Relaxed structures: R-3m MgCN2(01-12) on P3221 SiO2(10-10)

5 cells of MgCN2(01-12) on 3 of SiO2(10-10), with [01-1-1] along [1-210]; the film is strained by −0.4% and −3.8% in the plane and +3.6% along its normal. The learned potential PET-MAD placed the film on the substrate, for up to three pairs of terminations. DFT then relaxed up to 6 Å on each side of the interface, with the rest of the substrate held and the rest of the film rigid, and the same atoms of each slab alone.

The interface (35 C, 35 Mg, 70 N, 90 O and 45 Si atoms), relaxed in r2SCAN+rVV10:
275
Lattice="4.874 0 0 0 16.1483 0 0 0 53.76" pbc="T T F"
O 4.473 4.505 7.115
O 4.473 9.888 7.115
O 4.473 15.271 7.115
Si 4.843 3.753 8.366
Si 4.843 9.136 8.366
Si 4.843 14.519 8.366
O 4.135 2.419 8.908
O 4.135 7.802 8.908
O 4.135 13.184 8.908
O 1.075 4.196 9.462
O 1.075 9.578 9.462
O 1.075 14.961 9.462
O 2.128 1.178 10.052
O 2.128 6.56 10.052
O 2.128 11.943 10.052
Si 3.595 1.794 10.298
Si 3.595 7.177 10.298
Si 3.595 12.559 10.298
Si 1.16 5.38 10.573
Si 1.16 10.763 10.573
Si 1.16 16.146 10.573
O 4.555 0.599 10.804
O 4.555 5.982 10.804
O 4.555 11.364 10.804
O 3.562 2.972 11.4
O 3.562 8.355 11.4
O 3.562 13.738 11.4
O 1.696 4.76 11.957
O 1.696 10.143 11.957
O 1.696 15.526 11.957
Si 2.619 3.579 12.56
Si 2.619 8.961 12.56
Si 2.619 14.344 12.56
O 1.676 2.396 13.124
O 1.676 7.778 13.124
O 1.676 13.161 13.124
O 3.544 4.193 13.725
O 3.544 9.575 13.725
O 3.544 14.958 13.725
O 4.529 1.19 14.293
O 4.529 6.573 14.293
O 4.529 11.956 14.293
Si 1.132 1.794 14.519
Si 1.132 7.177 14.519
Si 1.132 12.56 14.519
Si 3.569 0 14.819
Si 3.569 5.383 14.819
Si 3.569 10.765 14.819
O 2.092 0.604 15.045
O 2.092 5.987 15.045
O 2.092 11.37 15.045
O 1.107 2.984 15.614
O 1.107 8.367 15.614
O 1.107 13.75 15.614
O 4.112 4.779 16.212
O 4.112 10.161 16.212
O 4.112 15.544 16.212
Si 0.173 3.588 16.78
Si 0.173 8.971 16.78
Si 0.173 14.354 16.78
O 4.112 2.398 17.348
O 4.112 7.781 17.348
O 4.112 13.164 17.348
O 1.107 4.193 17.946
O 1.107 9.575 17.946
O 1.107 14.958 17.946
O 2.092 1.19 18.514
O 2.092 6.573 18.514
O 2.092 11.956 18.514
Si 3.569 1.794 18.74
Si 3.569 7.177 18.74
Si 3.569 12.56 18.74
Si 1.132 0 19.04
Si 1.132 5.383 19.04
Si 1.132 10.765 19.04
O 4.529 0.604 19.266
O 4.529 5.987 19.266
O 4.529 11.37 19.266
O 3.544 2.984 19.835
O 3.544 8.367 19.835
O 3.544 13.75 19.835
O 1.675 4.779 20.433
O 1.675 10.161 20.433
O 1.675 15.544 20.433
Si 2.61 3.588 21.001
Si 2.61 8.971 21.001
Si 2.61 14.354 21.001
O 1.675 2.398 21.569
O 1.675 7.781 21.569
O 1.675 13.164 21.569
O 3.544 4.193 22.167
O 3.544 9.575 22.167
O 3.544 14.958 22.167
O 4.529 1.19 22.735
O 4.529 6.573 22.735
O 4.529 11.956 22.735
Si 1.132 1.794 22.961
Si 1.132 7.177 22.961
Si 1.132 12.56 22.961
Si 3.565 10.778 23.249
Si 3.576 5.378 23.262
Si 3.566 16.142 23.267
O 2.088 0.596 23.479
O 2.099 5.99 23.496
O 2.084 11.364 23.478
O 1.095 8.381 24.037
O 1.125 2.957 24.079
O 1.099 13.731 24.1
O 4.146 4.743 24.626
O 4.144 10.238 24.646
O 4.053 15.476 24.655
Si 0.158 3.534 25.232
Si 0.114 8.972 25.165
Si 0.118 14.303 25.26
O 3.906 7.849 25.57
O 4.069 2.331 25.744
O 4.146 13.026 25.805
O 1.129 4.1 26.425
O 1.043 9.476 26.392
O 0.945 15.028 26.468
O 1.857 6.666 26.734
Si 3.402 7.161 26.94
O 2.043 1.206 27.089
O 4.234 5.782 27.137
O 2.176 11.751 27.09
Si 3.462 2.023 27.228
Si 0.92 5.469 27.256
Si 3.602 12.544 27.267
Si 0.977 0.089 27.528
Si 1.13 10.614 27.512
O 4.539 11.259 27.843
O 4.415 0.795 27.878
O 3.529 3.282 28.157
O 3.682 8.036 28.222
O 3.629 13.753 28.261
N 1.08 5.449 29.03
N 1.385 9.792 29.056
N 1.195 15.616 29.175
N 1.033 2.513 29.729
C 2.124 5.586 29.697
Mg 4.425 3.928 29.767
C 2.339 9.502 29.787
N 1.112 12.556 29.806
C 2.24 15.571 29.844
Mg 4.305 7.476 29.92
Mg 4.532 13.932 29.949
Mg 4.586 1.024 30.097
Mg 4.701 10.943 30.091
C 2.109 2.506 30.26
C 2.205 12.445 30.281
N 3.109 5.734 30.376
N 3.213 9.235 30.577
N 3.209 15.55 30.554
N 3.334 12.307 30.744
N 3.227 2.487 30.775
N 0.239 7.448 31.913
N 0.225 4.286 32.121
N 0.237 0.939 32.195
N 0.29 10.65 32.172
N 0.226 14.027 32.187
C 1.313 7.45 32.516
Mg 3.767 2.614 32.748
C 1.301 4.266 32.697
Mg 3.749 5.803 32.674
Mg 3.776 9.111 32.69
C 1.367 10.669 32.746
C 1.308 13.977 32.744
C 1.316 0.96 32.764
Mg 3.797 12.347 32.755
Mg 3.741 15.543 32.758
N 2.373 7.455 33.131
N 2.396 0.981 33.333
N 2.385 4.25 33.276
N 2.445 10.682 33.318
N 2.399 13.924 33.3
N 4.285 2.668 34.831
N 4.285 5.898 34.831
N 4.285 9.127 34.831
N 4.285 12.357 34.831
N 4.285 15.587 34.831
Mg 2.923 0.964 35.399
C 0.484 2.577 35.399
Mg 2.923 4.194 35.399
C 0.484 5.807 35.399
Mg 2.923 7.424 35.399
C 0.484 9.037 35.399
Mg 2.923 10.653 35.399
C 0.484 12.266 35.399
Mg 2.923 13.883 35.399
C 0.484 15.496 35.399
N 1.556 2.488 35.967
N 1.556 5.717 35.967
N 1.556 8.947 35.967
N 1.556 12.177 35.967
N 1.556 15.406 35.967
N 3.285 1.053 37.535
N 3.285 4.283 37.535
N 3.285 7.513 37.535
N 3.285 10.742 37.535
N 3.285 13.972 37.535
C 4.358 0.962 38.103
Mg 1.923 2.579 38.104
C 4.358 4.192 38.103
Mg 1.923 5.809 38.104
C 4.358 7.422 38.103
Mg 1.923 9.038 38.104
C 4.358 10.651 38.103
Mg 1.923 12.268 38.104
C 4.358 13.881 38.103
Mg 1.923 15.498 38.104
N 0.557 0.873 38.672
N 0.557 4.103 38.672
N 0.557 7.332 38.672
N 0.557 10.562 38.672
N 0.557 13.792 38.672
N 2.286 2.668 40.24
N 2.286 5.898 40.24
N 2.286 9.127 40.24
N 2.286 12.357 40.24
N 2.286 15.587 40.24
Mg 0.924 0.964 40.808
C 3.359 2.577 40.808
Mg 0.924 4.194 40.808
C 3.359 5.807 40.808
Mg 0.924 7.424 40.808
C 3.359 9.037 40.808
Mg 0.924 10.653 40.808
C 3.359 12.266 40.808
Mg 0.924 13.883 40.808
C 3.359 15.496 40.808
N 4.431 2.488 41.376
N 4.431 5.717 41.376
N 4.431 8.947 41.376
N 4.431 12.177 41.376
N 4.431 15.406 41.376
N 1.452 0.927 42.916
N 1.452 4.156 42.916
N 1.452 7.386 42.916
N 1.452 10.615 42.916
N 1.452 13.845 42.916
C 2.544 0.922 43.455
Mg 0.113 2.534 43.504
C 2.544 4.152 43.455
Mg 0.113 5.764 43.504
C 2.544 7.382 43.455
Mg 0.113 8.993 43.504
C 2.544 10.611 43.455
Mg 0.113 12.223 43.504
C 2.544 13.841 43.455
Mg 0.113 15.453 43.504
N 3.632 0.918 43.999
N 3.632 4.147 43.999
N 3.632 7.377 43.999
N 3.632 10.607 43.999
N 3.632 13.836 43.999
N 0.555 2.535 45.694
N 0.555 5.764 45.694
N 0.555 8.994 45.694
N 0.555 12.223 45.694
N 0.555 15.453 45.694
Mg 4.038 0.919 46.084
Mg 4.038 4.149 46.084
Mg 4.038 7.379 46.084
Mg 4.038 10.608 46.084
Mg 4.038 13.838 46.084
C 1.687 2.535 46.19
C 1.687 5.765 46.19
C 1.687 8.995 46.19
C 1.687 12.224 46.19
C 1.687 15.454 46.19
N 2.8 2.537 46.66
N 2.8 5.766 46.66
N 2.8 8.996 46.66
N 2.8 12.226 46.66
N 2.8 15.455 46.66

The strained slab of R-3m MgCN2(01-12) alone (35 C, 35 Mg and 70 N atoms), relaxed in r2SCAN+rVV10:
140
Lattice="4.874 0 0 0 16.1483 0 0 0 30.24" pbc="T T F"
N 1.065 2.627 6.541
N 1.065 5.857 6.541
N 1.065 9.087 6.541
N 1.065 12.316 6.541
N 1.065 15.546 6.541
C 2.179 2.627 7.02
C 2.179 5.856 7.02
C 2.179 9.086 7.02
C 2.179 12.316 7.02
C 2.179 15.545 7.02
Mg 4.709 1.012 7.143
Mg 4.709 4.242 7.143
Mg 4.709 7.471 7.143
Mg 4.709 10.701 7.143
Mg 4.709 13.931 7.143
N 3.313 2.626 7.517
N 3.313 5.856 7.517
N 3.313 9.085 7.517
N 3.313 12.315 7.517
N 3.313 15.545 7.517
N 0.23 1.016 9.22
N 0.23 4.245 9.22
N 0.23 7.475 9.22
N 0.23 10.704 9.22
N 0.23 13.934 9.22
Mg 3.752 2.626 9.718
Mg 3.753 5.856 9.718
Mg 3.752 9.085 9.718
Mg 3.752 12.315 9.718
Mg 3.752 15.545 9.718
C 1.323 1.01 9.761
C 1.323 4.239 9.761
C 1.323 7.469 9.761
C 1.323 10.698 9.761
C 1.323 13.928 9.761
N 2.418 1.003 10.3
N 2.418 4.233 10.3
N 2.418 7.463 10.3
N 2.418 10.692 10.3
N 2.418 13.922 10.3
N 4.298 2.672 11.848
N 4.298 5.902 11.848
N 4.298 9.131 11.848
N 4.298 12.361 11.848
N 4.298 15.59 11.848
Mg 2.936 0.968 12.416
C 0.497 2.581 12.416
Mg 2.936 4.198 12.416
C 0.497 5.811 12.416
Mg 2.936 7.427 12.416
C 0.497 9.04 12.416
Mg 2.936 10.657 12.416
C 0.497 12.27 12.416
Mg 2.936 13.887 12.416
C 0.497 15.499 12.416
N 1.57 2.491 12.984
N 1.57 5.721 12.984
N 1.57 8.951 12.984
N 1.57 12.18 12.984
N 1.57 15.41 12.984
N 3.299 1.057 14.552
N 3.299 4.287 14.552
N 3.299 7.516 14.552
N 3.299 10.746 14.552
N 3.299 13.976 14.552
C 4.372 0.966 15.121
Mg 1.937 2.583 15.121
C 4.372 4.196 15.121
Mg 1.937 5.812 15.121
C 4.372 7.425 15.121
Mg 1.937 9.042 15.121
C 4.372 10.655 15.121
Mg 1.937 12.272 15.121
C 4.372 13.885 15.121
Mg 1.937 15.501 15.121
N 0.571 0.877 15.689
N 0.571 4.106 15.689
N 0.571 7.336 15.689
N 0.571 10.566 15.689
N 0.571 13.795 15.689
N 2.3 2.672 17.257
N 2.3 5.902 17.257
N 2.3 9.131 17.257
N 2.3 12.361 17.257
N 2.3 15.59 17.257
Mg 0.938 0.968 17.825
C 3.373 2.581 17.825
Mg 0.938 4.198 17.825
C 3.373 5.811 17.825
Mg 0.938 7.427 17.825
C 3.373 9.04 17.825
Mg 0.938 10.657 17.825
C 3.373 12.27 17.825
Mg 0.938 13.887 17.825
C 3.373 15.499 17.825
N 4.445 2.491 18.393
N 4.445 5.721 18.393
N 4.445 8.951 18.393
N 4.445 12.18 18.393
N 4.445 15.41 18.393
N 1.465 0.93 19.933
N 1.465 4.16 19.933
N 1.465 7.389 19.933
N 1.465 10.619 19.933
N 1.465 13.849 19.933
C 2.558 0.926 20.472
Mg 0.127 2.538 20.521
C 2.558 4.155 20.472
Mg 0.127 5.767 20.521
C 2.558 7.385 20.472
Mg 0.127 8.997 20.521
C 2.558 10.615 20.472
Mg 0.127 12.227 20.521
C 2.558 13.845 20.472
Mg 0.127 15.456 20.521
N 3.646 0.921 21.016
N 3.646 4.151 21.016
N 3.646 7.38 21.016
N 3.646 10.61 21.016
N 3.646 13.84 21.016
N 0.569 2.538 22.711
N 0.569 5.768 22.711
N 0.569 8.998 22.711
N 0.569 12.227 22.711
N 0.569 15.457 22.711
Mg 4.051 0.923 23.101
Mg 4.051 4.152 23.101
Mg 4.051 7.382 23.101
Mg 4.051 10.612 23.101
Mg 4.051 13.841 23.101
C 1.701 2.539 23.207
C 1.701 5.769 23.207
C 1.701 8.998 23.207
C 1.701 12.228 23.207
C 1.701 15.458 23.207
N 2.814 2.54 23.677
N 2.814 5.77 23.677
N 2.814 8.999 23.677
N 2.814 12.229 23.677
N 2.814 15.459 23.677

The interface (35 C, 35 Mg, 70 N, 90 O and 45 Si atoms), relaxed in r2SCAN+rVV10:
275
Lattice="4.874 0 0 0 16.1483 0 0 0 51.84" pbc="T T F"
O 0.984 3.945 6.562
O 0.984 9.328 6.562
O 0.984 14.711 6.562
O 2.753 0.761 6.801
O 2.753 6.143 6.801
O 2.753 11.526 6.801
Si 1.468 5.165 7.352
Si 1.468 10.547 7.352
Si 1.468 15.93 7.352
Si 3.839 1.584 7.57
Si 3.839 6.967 7.57
Si 3.839 12.349 7.57
O 0.406 1.032 7.658
O 0.406 6.415 7.658
O 0.406 11.797 7.658
O 3.558 2.802 8.514
O 3.558 8.185 8.514
O 3.558 13.568 8.514
O 1.97 4.863 8.916
O 1.97 10.246 8.916
O 1.97 15.629 8.916
Si 2.636 3.586 9.611
Si 2.636 8.969 9.611
Si 2.636 14.352 9.611
O 1.626 2.469 10.186
O 1.626 7.852 10.186
O 1.626 13.235 10.186
O 3.572 4.16 10.798
O 3.572 9.543 10.798
O 3.572 14.926 10.798
O 4.532 1.18 11.321
O 4.532 6.563 11.321
O 4.532 11.946 11.321
Si 1.129 1.802 11.566
Si 1.129 7.185 11.566
Si 1.129 12.568 11.566
Si 3.569 0 11.867
Si 3.569 5.383 11.867
Si 3.569 10.765 11.867
O 2.092 0.604 12.092
O 2.092 5.987 12.092
O 2.092 11.37 12.092
O 1.107 2.984 12.661
O 1.107 8.367 12.661
O 1.107 13.75 12.661
O 4.112 4.779 13.259
O 4.112 10.161 13.259
O 4.112 15.544 13.259
Si 0.173 3.588 13.827
Si 0.173 8.971 13.827
Si 0.173 14.354 13.827
O 4.112 2.398 14.395
O 4.112 7.781 14.395
O 4.112 13.164 14.395
O 1.107 4.193 14.993
O 1.107 9.575 14.993
O 1.107 14.958 14.993
O 2.092 1.19 15.562
O 2.092 6.573 15.562
O 2.092 11.956 15.562
Si 3.569 1.794 15.788
Si 3.569 7.177 15.788
Si 3.569 12.56 15.788
Si 1.132 0 16.088
Si 1.132 5.383 16.088
Si 1.132 10.765 16.088
O 4.529 0.604 16.314
O 4.529 5.987 16.314
O 4.529 11.37 16.314
O 3.544 2.984 16.882
O 3.544 8.367 16.882
O 3.544 13.75 16.882
O 1.675 4.779 17.48
O 1.675 10.161 17.48
O 1.675 15.544 17.48
Si 2.61 3.588 18.048
Si 2.61 8.971 18.048
Si 2.61 14.354 18.048
O 1.675 2.398 18.616
O 1.675 7.781 18.616
O 1.675 13.164 18.616
O 3.544 4.193 19.214
O 3.544 9.575 19.214
O 3.544 14.958 19.214
O 4.529 1.19 19.783
O 4.529 6.573 19.783
O 4.529 11.956 19.783
Si 1.132 1.794 20.009
Si 1.132 7.177 20.009
Si 1.132 12.56 20.009
Si 3.569 0 20.309
Si 3.569 5.383 20.309
Si 3.569 10.765 20.309
O 2.092 0.604 20.535
O 2.092 5.987 20.535
O 2.092 11.37 20.535
O 1.107 2.984 21.103
O 1.107 8.367 21.103
O 1.107 13.75 21.103
O 4.1 4.763 21.697
O 4.168 10.226 21.704
O 4.095 15.507 21.7
Si 0.133 3.544 22.25
Si 0.184 8.998 22.26
Si 0.168 14.334 22.294
O 4.034 7.832 22.675
O 4.057 2.388 22.854
O 4.16 13.114 22.909
O 1.111 4.102 23.392
O 1.946 6.617 23.526
O 1.04 9.502 23.536
O 1.054 14.985 23.49
O 2.049 1.225 24.027
Si 3.427 7.102 23.956
O 2.215 11.745 24.122
Si 1.068 5.465 24.245
Si 3.515 1.85 24.282
Si 3.63 12.495 24.311
O 4.408 5.91 24.428
Si 1.076 0.059 24.562
Si 1.168 10.654 24.68
O 4.48 0.662 24.811
O 4.625 11.374 24.903
O 3.317 8.144 25.192
O 3.437 13.753 25.324
O 3.459 3.053 25.364
O 1.858 5.143 25.592
O 1.638 15.631 25.985
O 1.603 9.898 26.083
Si 2.369 3.798 26.296
Si 2.223 8.393 26.334
Si 2.284 14.174 26.368
O 1.129 7.335 26.707
O 1.213 13.112 26.773
O 1.188 2.954 26.874
N 3.057 4.629 27.785
N 3.047 8.467 27.92
N 3.008 14.612 27.954
N 3.037 1.53 28.33
N 2.991 11.416 28.302
C 4.122 4.73 28.4
Mg 1.536 6.476 28.412
C 4.117 8.344 28.525
C 4.102 14.595 28.528
Mg 1.695 0.057 28.702
Mg 1.608 3.041 28.741
Mg 1.567 12.867 28.662
C 4.123 1.531 28.834
Mg 1.684 9.898 28.774
C 4.08 11.376 28.797
N 0.247 4.883 29.073
N 0.237 8.222 29.197
N 0.25 14.609 29.167
N 0.328 11.33 29.313
N 0.365 1.526 29.36
N 2.182 6.495 30.586
N 2.155 3.307 30.798
N 2.166 9.696 30.833
N 2.138 12.995 30.796
N 2.17 16.103 30.828
C 3.247 6.487 31.199
C 3.246 3.285 31.349
Mg 0.804 4.882 31.289
Mg 0.814 8.101 31.318
Mg 0.821 1.613 31.384
C 3.254 9.699 31.387
Mg 0.801 11.347 31.373
C 3.222 12.971 31.357
Mg 0.792 14.557 31.364
C 3.251 16.129 31.39
N 4.305 6.479 31.82
N 4.335 3.265 31.904
N 4.342 9.697 31.94
N 4.308 12.946 31.921
N 4.335 0.006 31.952
N 1.333 1.686 33.459
N 1.333 4.916 33.459
N 1.333 8.146 33.459
N 1.333 11.375 33.459
N 1.333 14.605 33.459
C 2.406 1.595 34.028
Mg 4.845 3.212 34.028
C 2.406 4.825 34.028
Mg 4.845 6.442 34.028
C 2.406 8.055 34.028
Mg 4.845 9.671 34.028
C 2.406 11.284 34.028
Mg 4.845 12.901 34.028
C 2.406 14.514 34.028
Mg 4.845 16.131 34.028
N 3.478 1.506 34.596
N 3.478 4.736 34.596
N 3.478 7.965 34.596
N 3.478 11.195 34.596
N 3.478 14.425 34.596
N 0.333 0.072 36.164
N 0.333 3.301 36.164
N 0.333 6.531 36.164
N 0.333 9.76 36.164
N 0.333 12.99 36.164
Mg 3.845 1.597 36.732
C 1.407 3.21 36.732
Mg 3.845 4.827 36.732
C 1.407 6.44 36.732
Mg 3.845 8.057 36.732
C 1.407 9.67 36.732
Mg 3.845 11.286 36.732
C 1.407 12.899 36.732
Mg 3.845 14.516 36.732
C 1.407 16.129 36.732
N 2.479 3.121 37.3
N 2.479 6.35 37.3
N 2.479 9.58 37.3
N 2.479 12.81 37.3
N 2.479 16.039 37.3
N 4.208 1.686 38.868
N 4.208 4.916 38.868
N 4.208 8.146 38.868
N 4.208 11.375 38.868
N 4.208 14.605 38.868
C 0.407 1.595 39.437
Mg 2.846 3.212 39.437
C 0.407 4.825 39.437
Mg 2.846 6.442 39.437
C 0.407 8.055 39.437
Mg 2.846 9.671 39.437
C 0.407 11.284 39.437
Mg 2.846 12.901 39.437
C 0.407 14.514 39.437
Mg 2.846 16.131 39.437
N 1.48 1.506 40.005
N 1.48 4.736 40.005
N 1.48 7.965 40.005
N 1.48 11.195 40.005
N 1.48 14.425 40.005
N 3.374 3.174 41.544
N 3.374 6.404 41.544
N 3.374 9.634 41.544
N 3.374 12.863 41.544
N 3.374 16.093 41.544
Mg 2.035 1.552 42.133
C 4.466 3.17 42.084
Mg 2.035 4.782 42.133
C 4.466 6.4 42.084
Mg 2.035 8.012 42.133
C 4.466 9.629 42.084
Mg 2.035 11.241 42.133
C 4.466 12.859 42.084
Mg 2.035 14.471 42.133
C 4.466 16.089 42.084
N 0.68 3.165 42.627
N 0.68 6.395 42.627
N 0.68 9.625 42.627
N 0.68 12.854 42.627
N 0.68 16.084 42.627
N 2.477 1.553 44.322
N 2.477 4.782 44.322
N 2.477 8.012 44.322
N 2.477 11.242 44.322
N 2.477 14.471 44.322
Mg 1.086 3.167 44.713
Mg 1.086 6.397 44.713
Mg 1.086 9.626 44.713
Mg 1.086 12.856 44.713
Mg 1.086 16.086 44.713
C 3.609 1.554 44.819
C 3.609 4.783 44.819
C 3.609 8.013 44.819
C 3.609 11.243 44.819
C 3.609 14.472 44.819
N 4.722 1.555 45.289
N 4.722 4.784 45.289
N 4.722 8.014 45.289
N 4.722 11.244 45.289
N 4.722 14.473 45.289
